Relaxed structures: F-43m AlP(110) on R-3m RbNdS2(10-11)

6 cells of AlP(110) on 4 of RbNdS2(10-11), with [1-10] along [01-1-1]; the film is strained by +4.0% and −1.4% in the plane and −0.1% along its normal. The learned potential PET-MAD placed the film on the substrate, for up to three pairs of terminations. DFT then relaxed up to 6 Å on each side of the interface, with the rest of the substrate held and the rest of the film rigid, and the same atoms of each slab alone.

The interface (60 Al, 24 Nd, 60 P, 24 Rb and 48 S atoms), relaxed in r2SCAN+rVV10:
216
Lattice="-2.0979 7.733 0 -14.6853 -7.733 0 0 0 56" pbc="T T F"
Rb -12.627 -3.271 7.57
Rb -6.333 4.462 7.57
S -14.638 -0.966 8.461
S -10.541 -1.04 8.511
S -6.247 -0.965 8.461
S -2.149 -1.04 8.511
Nd -14.701 -7.323 9.506
Nd -8.407 0.41 9.506
Nd -12.575 0.509 9.561
Nd -4.183 0.509 9.561
S -12.615 -5.38 10.326
S -6.321 2.353 10.326
S -10.461 2.29 10.388
S -2.069 2.29 10.388
Rb -14.724 -2.963 11.164
Rb -10.448 -2.976 11.185
Rb -6.333 -2.963 11.164
Rb -4.155 4.757 11.185
S -12.599 -0.503 12.167
S -8.379 -0.503 12.157
S -4.207 -0.503 12.167
S -2.085 7.23 12.157
Nd -12.59 -6.421 13.073
Nd -10.484 1.291 13.083
Nd -6.296 1.312 13.073
Nd -2.093 1.291 13.083
S -14.685 -4.731 14.091
S -10.489 -4.731 14.091
S -8.392 3.002 14.091
S -4.196 3.002 14.091
Rb -12.587 -2.277 14.929
Rb -8.392 -2.277 14.929
Rb -6.294 5.457 14.929
Rb -2.098 5.457 14.929
S -14.685 0.178 15.766
S -10.489 0.178 15.766
S -6.294 0.178 15.766
S -2.098 0.178 15.766
Nd -14.685 -5.859 16.723
Nd -12.587 1.874 16.723
Nd -8.392 1.875 16.723
Nd -4.196 1.875 16.723
S -12.587 -4.162 17.68
S -8.392 -4.162 17.68
S -6.294 3.571 17.68
S -2.098 3.571 17.68
Rb -14.685 -1.707 18.517
Rb -10.489 -1.707 18.517
Rb -6.294 -1.707 18.517
Rb -4.196 6.026 18.517
S -14.685 -6.986 19.355
S -12.587 0.747 19.355
S -8.392 0.747 19.355
S -4.196 0.747 19.355
Nd -12.587 -5.289 20.312
Nd -10.489 2.444 20.312
Nd -6.294 2.444 20.312
Nd -2.098 2.444 20.312
S -14.685 -3.593 21.269
S -10.489 -3.593 21.269
S -8.392 4.14 21.269
S -4.196 4.14 21.269
Rb -12.587 -1.138 22.106
Rb -8.392 -1.138 22.106
Rb -4.196 -1.138 22.106
Rb -2.098 6.595 22.106
S -12.587 -6.417 22.943
S -10.489 1.316 22.943
S -6.294 1.316 22.943
S -2.098 1.316 22.943
Nd -8.424 3.027 23.853
Nd -4.164 2.976 23.89
Nd -14.691 -4.73 24.008
Nd -10.504 -4.717 23.973
S -6.207 4.67 24.733
S -8.452 -2.987 24.816
S -12.612 -2.985 24.987
S -2.099 4.612 25.131
Rb -6.426 -0.497 25.52
Rb -2.022 -0.617 25.651
Rb -14.686 -0.554 25.776
Rb -10.608 -0.432 25.849
S -4.121 1.671 26.387
S -8.582 1.857 26.443
S -14.627 -5.835 26.696
S -12.638 2.066 26.696
Nd -6.408 3.308 27.177
Nd -8.19 -3.853 27.459
Nd -12.425 -3.882 27.674
S -5.966 -2.414 27.742
Nd -2.209 3.257 27.722
S -10.228 -2.164 28.472
S -14.855 -2.785 28.792
Rb -3.592 -0.54 29.099
Rb -14.966 0.426 29.168
S -4.757 3.792 29.262
P -11.435 -4.393 30.724
P -7.144 0.965 30.656
P -1.857 2.264 30.718
P -6.142 -3.065 30.818
Al -10.644 -2.111 30.75
P -12.359 -0.44 30.77
P -2.906 6.197 30.793
Al -15.79 -3.145 30.889
Al -6.294 3.217 30.931
Al -11.909 1.743 31.306
Al -5.863 -0.836 31.396
Al -0.436 0.605 31.533
P -9.176 -1.681 32.643
Al -8.399 0.616 32.635
P -3.956 -0.351 32.738
Al -3.204 1.948 32.7
Al -4.204 5.786 32.737
Al -12.601 -4.528 32.778
Al -7.352 -3.272 32.787
P -14.398 -2.938 32.782
Al -13.573 -0.709 32.769
P -10.213 2.205 32.813
P -4.962 3.54 32.837
P -13.289 -6.799 32.886
P -11.249 -4.211 34.709
Al -15.756 -3.257 34.713
P -6.026 -2.935 34.738
Al -10.459 -1.949 34.664
Al -5.272 -0.662 34.732
P -12.294 -0.374 34.734
P -7.109 0.913 34.669
Al -11.562 1.893 34.747
P -1.84 2.201 34.671
Al -6.329 3.181 34.734
P -2.885 6.08 34.711
Al -14.716 -7.13 34.771
P -13.355 -6.806 36.647
Al -12.599 -4.542 36.647
Al -7.354 -3.253 36.647
P -14.404 -2.94 36.647
P -9.159 -1.651 36.647
Al -13.648 -0.675 36.647
P -3.915 -0.362 36.647
Al -8.403 0.614 36.647
Al -3.158 1.902 36.647
P -10.208 2.216 36.647
P -4.964 3.504 36.647
Al -4.207 5.769 36.647
Al -14.697 -7.119 38.577
P -11.257 -4.229 38.576
Al -15.746 -3.253 38.577
P -6.013 -2.94 38.576
Al -10.501 -1.964 38.577
Al -5.256 -0.675 38.577
P -12.306 -0.362 38.576
P -7.061 0.927 38.576
Al -11.55 1.902 38.577
P -1.817 2.216 38.576
Al -6.305 3.191 38.577
P -2.866 6.082 38.576
P -13.355 -6.806 40.506
Al -12.599 -4.542 40.507
Al -7.354 -3.253 40.507
P -14.404 -2.94 40.506
P -9.159 -1.651 40.506
Al -13.648 -0.675 40.507
P -3.915 -0.362 40.506
Al -8.403 0.614 40.507
Al -3.158 1.902 40.507
P -10.208 2.216 40.506
P -4.964 3.504 40.506
Al -4.207 5.769 40.507
Al -14.697 -7.119 42.436
P -11.257 -4.229 42.436
Al -15.746 -3.253 42.436
P -6.013 -2.94 42.436
Al -10.501 -1.964 42.436
Al -5.256 -0.675 42.436
P -12.306 -0.362 42.436
P -7.061 0.927 42.436
Al -11.55 1.902 42.436
P -1.817 2.216 42.436
Al -6.305 3.191 42.436
P -2.866 6.082 42.436
Al -12.613 -4.544 44.341
Al -7.369 -3.255 44.341
Al -13.662 -0.677 44.341
Al -8.418 0.611 44.341
Al -3.173 1.9 44.341
Al -4.222 5.767 44.341
P -13.377 -6.811 44.378
P -14.426 -2.944 44.378
P -9.181 -1.655 44.378
P -3.936 -0.367 44.378
P -10.23 2.211 44.378
P -4.985 3.5 44.378
P -11.255 -4.234 46.28
P -6.01 -2.945 46.28
P -12.304 -0.367 46.28
P -7.059 0.922 46.28
P -1.814 2.211 46.28
P -2.863 6.077 46.28
Al -14.695 -7.127 46.363
Al -15.744 -3.26 46.363
Al -10.499 -1.972 46.363
Al -5.255 -0.683 46.363
Al -11.548 1.895 46.363
Al -6.303 3.184 46.363
Al -12.988 -4.635 47.794
Al -7.743 -3.346 47.794
Al -14.036 -0.769 47.794
Al -8.792 0.52 47.794
Al -3.547 1.809 47.794
Al -4.596 5.676 47.794
P -13.487 -6.842 48.374
P -14.536 -2.976 48.374
P -9.291 -1.687 48.374
P -4.047 -0.398 48.374
P -10.34 2.18 48.374
P -5.096 3.469 48.374

The strained slab of F-43m AlP(110) alone (60 Al and 60 P atoms), relaxed in r2SCAN+rVV10:
120
Lattice="-2.0979 7.733 0 -14.6853 -7.733 0 0 0 30.72" pbc="T T F"
P -11.381 -4.249 6.527
P -6.136 -2.96 6.527
P -12.429 -0.383 6.526
P -7.185 0.905 6.527
P -1.941 2.196 6.528
P -2.99 6.061 6.527
Al -10.88 -2.043 7.106
Al -5.635 -0.753 7.106
Al -0.391 0.536 7.107
Al -11.929 1.824 7.106
Al -6.685 3.112 7.109
Al -1.44 4.403 7.107
Al -12.587 -4.532 8.539
Al -7.342 -3.243 8.539
Al -13.635 -0.664 8.54
Al -8.391 0.623 8.54
Al -3.148 1.913 8.539
Al -4.197 5.779 8.54
P -13.344 -6.794 8.62
P -14.392 -2.926 8.62
P -9.148 -1.639 8.62
P -3.902 -0.35 8.62
P -10.197 2.228 8.62
P -4.953 3.517 8.621
P -11.271 -4.214 10.524
P -6.025 -2.926 10.525
P -12.319 -0.348 10.525
P -7.073 0.939 10.525
P -1.831 2.23 10.525
P -2.879 6.096 10.525
Al -14.701 -7.103 10.561
Al -15.749 -3.237 10.561
Al -10.505 -1.948 10.561
Al -5.259 -0.659 10.56
Al -11.554 1.919 10.561
Al -6.309 3.207 10.561
P -13.345 -6.789 12.467
Al -12.589 -4.525 12.467
Al -7.344 -3.236 12.467
P -14.394 -2.923 12.467
P -9.149 -1.634 12.467
Al -13.638 -0.658 12.467
P -3.904 -0.345 12.467
Al -8.393 0.631 12.467
Al -3.148 1.919 12.467
P -10.198 2.233 12.467
P -4.953 3.522 12.467
Al -4.197 5.786 12.467
Al -14.687 -7.102 14.397
P -11.247 -4.212 14.397
Al -15.736 -3.236 14.397
P -6.002 -2.923 14.397
Al -10.491 -1.947 14.397
Al -5.246 -0.658 14.397
P -12.296 -0.345 14.397
P -7.051 0.944 14.397
Al -11.54 1.919 14.397
P -1.806 2.233 14.397
Al -6.295 3.208 14.397
P -2.855 6.099 14.397
P -13.345 -6.789 16.326
Al -12.589 -4.525 16.327
Al -7.344 -3.236 16.327
P -14.394 -2.923 16.326
P -9.149 -1.634 16.326
Al -13.638 -0.658 16.327
P -3.904 -0.345 16.326
Al -8.393 0.631 16.327
Al -3.148 1.919 16.327
P -10.198 2.233 16.326
P -4.953 3.522 16.326
Al -4.197 5.786 16.327
Al -14.687 -7.102 18.257
P -11.247 -4.212 18.256
Al -15.736 -3.236 18.257
P -6.002 -2.923 18.256
Al -10.491 -1.947 18.257
Al -5.246 -0.658 18.257
P -12.296 -0.345 18.256
P -7.051 0.944 18.256
Al -11.54 1.919 18.257
P -1.806 2.233 18.256
Al -6.295 3.208 18.257
P -2.855 6.099 18.256
P -13.366 -6.794 20.198
Al -12.603 -4.527 20.162
Al -7.358 -3.238 20.162
P -14.415 -2.927 20.198
P -9.17 -1.638 20.198
Al -13.652 -0.66 20.162
P -3.926 -0.35 20.198
Al -8.407 0.628 20.162
Al -3.162 1.917 20.162
P -10.219 2.228 20.198
P -4.975 3.517 20.198
Al -4.211 5.784 20.162
P -11.244 -4.217 22.1
P -6 -2.928 22.1
P -12.293 -0.35 22.1
P -7.048 0.939 22.1
P -1.804 2.228 22.1
P -2.853 6.094 22.1
Al -14.685 -7.11 22.183
Al -15.734 -3.243 22.183
Al -10.489 -1.955 22.183
Al -5.244 -0.666 22.183
Al -11.538 1.912 22.183
Al -6.293 3.201 22.183
Al -12.977 -4.618 23.615
Al -7.732 -3.329 23.615
Al -14.026 -0.751 23.615
Al -8.781 0.537 23.615
Al -3.537 1.826 23.615
Al -4.586 5.693 23.615
P -13.477 -6.825 24.195
P -14.526 -2.958 24.195
P -9.281 -1.67 24.195
P -4.036 -0.381 24.195
P -10.33 2.197 24.195
P -5.085 3.486 24.195
